Relaxed structures: amorphous Hf84Al9Ta7 oxide

A learned potential made each cell by melting and quenching, and DFT then relaxed it at 0 K.

A cell of the glass, with its volume free (Al3Hf28O68Ta3), relaxed in r2SCAN+rVV10:
102
Lattice="10.6945 0 0 0 10.6945 0 0 0 10.6945" pbc="T T T"
O 7.075 5.432 0.113
O 3.086 8.65 0.071
O 10.129 2.629 0.228
O 5.178 10.282 0.189
O 5.827 7.668 0.292
O 7.612 2.646 0.5
O 2.07 6.391 0.513
O 2.071 1.526 0.56
O 4.775 2.69 0.581
Hf 8.887 4.264 0.567
Hf 3.282 10.564 0.812
Al 1.53 8.136 0.904
Hf 6.312 1.145 1.031
O 4.538 5.663 1.163
O 2.481 3.874 1.32
O 7.82 0.106 1.729
O 10.614 4.66 1.691
Ta 6.326 6.391 1.734
Hf 0.749 2.547 1.754
O 1.807 9.53 2.012
O 0.365 7.262 2.124
O 4.52 0.322 2.318
Hf 4.411 3.716 2.272
O 8.09 5.265 2.288
Hf 1.629 5.493 2.392
O 7.639 7.768 2.362
O 0.329 1.005 2.924
O 6.088 2.333 3.018
O 9.038 2.551 3.019
Hf 9.133 0.243 3.124
O 5.823 4.934 3.129
O 5.281 7.418 3.141
Hf 9.288 6.775 3.208
O 2.511 7.209 3.423
O 9.776 9.041 3.422
O 3.56 2.407 3.572
O 1.057 3.571 3.697
O 3.186 4.848 3.654
Hf 1.067 8.665 3.738
Hf 7.445 3.752 3.76
Hf 4.897 0.917 4.232
Hf 6.674 8.581 4.173
O 7.327 10.551 4.183
O 9.406 4.837 4.427
Hf 4.065 6.457 4.548
O 0.176 6.954 4.629
O 4.865 9.596 4.729
Hf 10.103 2.824 4.766
O 8.055 7.114 4.787
O 9.63 0.68 5.244
Hf 2.675 3.362 5.172
O 7.99 2.49 5.331
O 6.898 4.618 5.498
O 5.696 7.152 5.648
O 1.145 9.437 5.624
O 3.557 1.536 5.792
O 1.033 2.066 5.924
O 5.87 1.073 6.045
O 4.031 4.735 6.038
O 3.307 7.609 6.027
Hf 10.296 5.783 6.12
Al 7.121 6.241 6.097
Hf 7.743 0.302 6.214
O 7.009 9.101 6.248
O 1.308 4.689 6.273
Hf 0.284 0.26 6.717
O 9.731 3.766 6.739
Hf 5.004 8.863 6.723
Hf 7.557 3.492 7.165
O 8.555 6.126 7.164
Hf 2.012 8.369 7.307
O 3.348 9.998 7.277
O 9.259 10 7.439
Ta 4.392 1.207 7.55
Hf 0.831 3.227 7.745
Al 4.72 4.541 7.681
O 0.288 7.074 7.66
O 7.964 1.628 7.755
O 5.477 2.906 7.76
O 6.32 5.404 7.771
O 2.834 2.762 7.865
O 5.67 10.405 8.049
O 10.581 1.595 8.298
O 0.897 9.758 8.303
O 5.188 7.859 8.571
O 2.566 7.043 8.725
O 8.334 3.878 9.05
Hf 7.796 6.12 9.087
Ta 9.882 9.201 9.147
O 4.028 4.851 9.292
O 8.152 8.188 9.321
O 3.773 1.14 9.408
O 1.283 4.216 9.428
Hf 0.862 6.184 9.507
Hf 8.76 1.68 9.643
Hf 6.306 9.3 9.658
O 7.254 0.408 9.958
Hf 3.161 3.009 10.047
O 9.604 5.811 10.002
Hf 4.051 6.838 10.176
O 0.314 8.106 10.281
O 9.741 10.592 10.252

A cell of the glass, with its volume free (Al4Hf28O67Ta2), relaxed in r2SCAN+rVV10:
101
Lattice="10.7635 0 0 0 10.7635 0 0 0 10.7635" pbc="T T T"
O 1.789 3.642 0.023
O 4.307 9.025 0.049
Hf 3.692 7.014 0.144
O 1.681 6.631 0.233
Hf 1.081 8.755 0.713
Hf 1.368 1.883 0.95
O 10.043 2.268 0.961
Hf 7.702 0.09 1.244
O 10.47 5.09 1.306
O 5.867 4.354 1.513
O 5.16 7.072 1.466
O 8.375 7.218 1.492
O 5.75 0.168 1.637
O 3.326 1.753 1.562
Al 8.885 3.509 1.722
O 1.041 10.538 1.656
Hf 5.407 2.285 1.784
O 2.805 8.187 1.86
O 7.577 2.127 2.193
Hf 4.739 9.154 2.17
O 0.213 7.855 2.345
O 8.221 5.038 2.435
Al 9.683 6.333 2.365
O 9.095 10.187 2.377
Hf 6.535 6.074 2.507
O 1.234 2.762 2.739
O 6.403 8.488 3.183
Al 2.02 7.44 3.335
O 1.929 5.727 3.435
O 3.842 10.54 3.38
O 9.656 3.33 3.47
Hf 10.733 9.922 3.477
Hf 2.771 1.719 3.592
O 4.718 2.359 3.67
Hf 0.683 4.337 4.028
O 5.513 5.577 4.078
O 10.094 6.084 4.078
O 7.044 0.497 4.235
O 3.709 7.997 4.189
O 1.502 0.286 4.302
Hf 8.412 2.063 4.326
O 1.3 8.578 4.529
O 9.818 0.632 4.645
O 2.351 3.354 4.822
O 9.322 8.876 4.928
Hf 7.108 9.325 4.904
O 6.781 3.124 4.987
Hf 2.984 9.793 5.095
Hf 5.377 1.206 5.209
Hf 4.763 6.734 5.394
Al 9.96 7.268 5.381
O 5.199 9.98 5.526
O 3.34 1.171 5.723
O 6.506 7.643 5.825
O 0.314 4.005 6.17
O 8.622 2.083 6.483
O 8.788 6.519 6.48
O 0.409 6.742 6.548
Hf 9.711 10.687 6.531
Hf 1.862 2.666 6.583
O 3.108 6.329 6.553
O 7.77 10.161 6.733
Hf 7.1 3.332 6.899
O 0.718 1.132 6.998
O 5.777 1.765 7.073
O 5.535 5.68 7.076
O 3.031 9.146 7.062
O 0.331 9.298 7.252
Hf 10.138 5.243 7.586
Hf 7.174 6.866 7.655
Hf 1.793 7.598 7.666
O 3.197 3.29 7.922
O 8.159 4.699 7.882
Hf 3.873 5.231 8.186
O 5.988 8.543 8.271
O 9.495 0.315 8.531
O 5.721 3.734 8.499
O 8.449 8.257 8.537
O 1.563 5.632 8.585
Hf 1.156 10.654 8.564
O 3.096 0.538 8.745
Hf 4.655 1.896 8.792
Hf 4.258 9.378 8.823
Hf 7.479 10.098 8.796
O 3.643 7.286 8.86
O 5.612 0.139 9.037
O 10.509 3.745 9.036
O 9.919 6.237 9.538
O 1.848 8.956 9.5
Hf 9.514 2.106 9.794
O 7.098 6.315 9.792
O 0.628 1.181 9.954
O 4.387 5.266 10.145
O 7.858 0.969 10.217
Hf 6.41 4.416 10.291
Ta 0.683 5.078 10.387
Ta 8.631 7.594 10.384
O 5.309 2.498 10.564
O 10.112 8.751 10.597
O 8.206 3.618 10.702
O 7.473 9.216 10.719

A cell of the glass, with its volume free (Al2Hf29O66Ta2), relaxed in r2SCAN+rVV10:
99
Lattice="10.6718 0 0 0 10.6718 0 0 0 10.6718" pbc="T T T"
O 9.699 6.314 0.026
O 9.217 8.818 0.041
O 10.263 0.963 0.275
Hf 5.2 6.69 0.284
O 6.546 10.308 0.496
Hf 4.739 3.361 0.556
O 3.796 5.356 0.842
Hf 1.935 4.702 0.903
Hf 8.518 10.499 0.865
O 4.002 8.257 1.028
O 7.081 7.218 1.109
Hf 4.544 10.304 1.145
O 2.528 0.091 1.244
Hf 10.554 7.717 1.213
O 4.965 1.568 1.318
Hf 10.148 2.664 1.557
O 1.614 6.672 1.748
O 0.317 9.637 1.825
O 8.699 3.889 1.982
O 5.851 4.091 2.12
O 8.54 1.326 2.313
Al 3.224 7.391 2.401
O 3.212 3.74 2.547
O 0.718 4.214 2.475
O 4.979 6.743 2.682
O 8.179 9.484 2.724
O 0.685 1.675 2.841
Hf 6.623 8.133 2.839
O 9.923 7.003 2.923
Hf 7.27 2.973 2.979
O 5.337 9.724 2.984
Hf 1.57 10.458 3.346
O 2.697 8.735 3.432
Hf 4.605 4.913 3.553
O 3.068 1.159 3.755
Hf 0.69 6.045 3.812
O 5.961 1.734 3.941
Hf 1.894 2.918 3.914
O 2.785 6.279 3.908
Hf 8.729 0.088 4.234
O 6.568 4.19 4.552
O 6.954 7.405 4.628
Hf 4.659 0.263 4.727
O 0.015 10.617 4.695
O 8.574 2.196 4.752
O 0.432 4.369 4.898
O 3.454 3.79 5.068
O 0.828 7.482 5.326
O 7.024 0.059 5.363
O 4.879 5.903 5.367
O 2.409 10.088 5.449
Hf 2.961 8.018 5.459
O 8.909 9.043 5.458
O 4.808 8.999 5.647
O 1.186 2.11 5.734
Hf 6.619 2.335 5.88
O 8.943 6.302 5.878
Hf 6.99 5.726 5.969
Hf 10.006 3.166 6.08
O 4.872 1.467 6.271
Hf 7.022 8.847 6.258
Hf 0.972 0.25 6.648
Ta 3.844 4.739 6.62
Ta 9.948 7.777 6.585
O 8.132 3.901 6.693
O 2.658 6.172 6.847
O 5.723 4.263 7.123
O 9.853 1.332 7.164
O 6.101 7.195 7.154
O 0.303 9.225 7.406
O 2.879 8.561 7.49
O 7.176 1.818 7.79
O 0.256 3.756 7.822
O 8.424 8.263 7.841
O 6.194 9.907 7.772
O 3.227 3.517 7.911
O 10.648 6.612 8.043
Hf 4.763 8.52 8.266
Al 8.807 1.604 8.521
Hf 1.896 7.188 8.699
O 1.524 0.875 8.751
Hf 6.949 3.89 8.754
O 8.115 5.625 8.761
Hf 1.728 2.882 8.959
Hf 6.16 0.529 9.28
Hf 10.033 4.943 9.253
O 3.849 6.984 9.307
O 8.771 3.164 9.391
O 8.199 0.385 9.57
O 5.695 2.474 9.644
O 6.177 7.921 9.63
O 1.542 5.393 9.652
Hf 8.089 7.444 9.703
O 4.415 10.144 9.662
O 5.913 4.9 10.159
O 1.242 8.445 10.177
O 2.813 3.027 10.633
O 0.344 3.541 10.589
Hf 1.169 10.41 10.583

A cell of the glass, with its volume free (Al4Hf28O67Ta2), relaxed in r2SCAN+rVV10:
101
Lattice="10.6724 0 0 0 10.6724 0 0 0 10.6724" pbc="T T T"
O 8.954 8.212 0.067
O 0.784 8.402 0.122
Hf 10.163 4.119 0.211
Hf 3.346 1.399 0.672
Hf 5.356 7.55 0.817
O 8.513 2.982 0.866
O 0.848 5.526 0.936
O 3.963 5.846 0.916
Al 7.401 4.588 1.048
O 3.645 8.679 1.032
Hf 7.904 9.708 1.081
O 3.039 3.37 1.245
O 8.946 5.508 1.207
Hf 10.205 7.124 1.232
Al 0.973 10.354 1.224
O 9.892 10.648 1.234
O 6.465 5.967 1.542
O 7.144 1.043 1.691
O 1.72 1.228 1.839
O 6.156 3.426 1.775
O 10.608 2.986 1.936
O 6.707 8.549 2.175
O 4.39 0.975 2.321
Hf 9.182 1.562 2.493
Hf 4.655 4.85 2.548
O 1.314 9.372 2.662
Al 5.897 1.849 2.79
O 9.399 7.937 2.798
Hf 1.673 3.103 2.871
O 4.792 7.161 2.969
Hf 3.248 8.555 3.059
O 8.435 10.337 3.346
O 2.84 4.677 3.434
Hf 6.989 6.948 3.459
O 8.342 2.939 3.698
O 2.167 7.154 3.662
O 10.539 0.903 3.904
O 4.883 2.955 3.935
Hf 10.272 9.431 3.946
O 6.022 5.251 4.04
O 0.397 4.438 4.173
O 6.093 0.792 4.298
O 8.567 5.88 4.412
O 2.316 2.006 4.472
O 3.954 9.706 4.579
Hf 4.141 1.156 4.886
Ta 9.204 4.07 4.939
Hf 1.846 5.734 4.997
O 7.003 7.945 5.128
Hf 7.312 10.087 5.203
O 0.214 7.152 5.324
O 9.097 9.029 5.515
Hf 0.908 1.181 5.636
Hf 5.525 4.08 5.603
O 0.811 9.8 5.674
O 3.841 5.213 5.785
O 10.256 2.782 5.921
O 7.512 3.847 6.095
Hf 8.89 7.103 6.121
O 8.312 0.762 6.202
O 2.899 0.354 6.498
O 4.706 2.324 6.488
O 2.585 7.544 6.475
Al 0.92 8.217 6.638
Hf 3.986 9.102 6.576
O 9.503 5.089 6.705
O 5.925 9.793 6.813
O 1.652 5.053 7.003
O 5.013 7.436 7.091
O 1.217 2.022 7.481
O 5.646 4.591 7.634
O 10.194 7.637 7.647
Hf 3.712 5.95 7.675
Hf 0.247 3.859 7.79
O 7.57 6.679 7.79
Hf 8.533 0.882 8.117
Hf 7.835 4.587 8.088
O 1.386 9.043 8.29
O 8.216 9.394 8.268
Hf 1.965 0.415 8.429
O 9.143 2.81 8.426
Hf 6.416 8.321 8.367
O 6.738 2.027 8.532
Hf 4.81 2.753 8.471
O 3.756 9.638 8.543
O 10.422 0.215 8.694
O 3.671 4.333 9.004
Hf 10.064 8.919 9.119
O 3.239 1.713 9.212
O 9.593 5.076 9.211
O 2.328 6.542 9.249
O 4.772 7.328 9.523
O 1.073 3.627 9.728
Hf 2.77 8.419 9.836
O 7 4.141 9.997
O 7.971 0.521 10.141
O 6.468 8.947 10.375
O 5.176 1.985 10.528
Hf 2.526 4.95 10.523
O 2.112 10.511 10.493
Ta 7.03 2.132 10.552

A cell of the glass, with its volume free (Al2Hf29O66Ta2), relaxed in r2SCAN+rVV10:
99
Lattice="10.747 0 0 0 10.747 0 0 0 10.747" pbc="T T T"
O 8.994 9.809 0.025
O 0.781 9.727 0.096
O 3.651 8.795 0.22
O 6.796 0.364 0.264
O 4.871 2.551 0.318
O 1.984 1.666 0.509
Hf 0.613 5.973 0.457
O 7.926 3.193 0.569
Hf 5.597 9.449 0.739
Hf 2.537 10.423 0.858
Al 10.361 8.638 0.967
O 10.074 1.149 1.218
O 9.298 5.447 1.206
Ta 4.819 5.73 1.21
O 5.587 7.457 1.57
O 4.313 0.158 1.714
O 6.531 5.027 1.692
O 1.249 4.464 1.759
O 0.789 7.513 1.798
Hf 8.175 0.151 1.878
Hf 0.773 2.477 2.015
O 4.195 4.195 2.166
O 3.234 6.418 2.211
Hf 4.568 2.119 2.32
O 6.839 9.403 2.383
Ta 8.204 4.569 2.492
O 9.636 9.394 2.454
O 6.564 1.372 2.565
O 9.766 3.346 2.723
O 1.679 9.948 2.664
O 2.597 2.525 3.003
Hf 2.535 4.693 3.284
Hf 2.213 8.005 3.297
O 8.308 6.087 3.628
Hf 5.876 7.864 3.56
O 8.79 0.818 3.759
O 4.097 8.497 3.878
Hf 10.707 10.28 3.913
O 0.562 1.467 3.985
O 5.233 2.801 4.094
O 7.762 3.467 4.132
O 1.637 6.286 4.272
Hf 6.887 1.614 4.529
O 0.813 3.879 4.543
O 5.661 6.025 4.456
Hf 9.748 2.736 4.701
O 1.049 8.762 4.799
O 7.161 8.274 5.077
O 3.235 4.106 5.174
O 3.319 1.035 5.28
Hf 5.183 4.35 5.505
O 6.048 0.075 5.559
Hf 2.005 2.431 5.643
Hf 8.037 6.443 5.592
O 9.338 4.532 5.776
Hf 0.485 5.545 5.781
O 10.155 10.247 5.89
O 8.436 1.777 6.06
O 9.849 7.075 6.116
O 6.019 2.621 6.378
O 0.119 2.13 6.618
O 6.894 5.125 6.656
Hf 4.587 1.063 6.801
Hf 0.467 8.599 6.789
Hf 6.412 9.21 6.773
O 1.546 6.793 7.046
O 1.393 4.335 7.142
Hf 7.865 3.378 7.251
O 4.498 4.829 7.426
Hf 9.402 0.48 7.503
O 7.232 7.457 7.496
O 4.68 9.891 7.539
O 2.822 2.016 7.564
O 1.925 9.383 7.798
O 7.705 10.11 7.833
O 4.291 7.225 8.196
O 9.921 9.221 8.244
O 9.449 4.137 8.265
Hf 2.762 5.603 8.277
Hf 5.98 5.974 8.473
O 8.099 1.814 8.596
Hf 0.505 3.164 8.566
O 5.192 1.726 8.681
Hf 3.448 8.962 8.867
O 6.861 4.041 8.998
O 10.644 1.196 9.055
Hf 8.343 8.342 9.331
O 2.345 3.82 9.385
Hf 3.439 2.132 9.631
O 3.28 0.13 9.681
O 7.673 6.362 9.678
O 6.385 8.701 9.83
O 1.962 6.516 9.861
Hf 6.662 2.112 10.055
Hf 8.647 4.651 10.133
O 4.717 5.538 10.124
O 10.693 4.203 10.266
Al 10.369 0.235 10.487
O 9.939 7.406 10.453
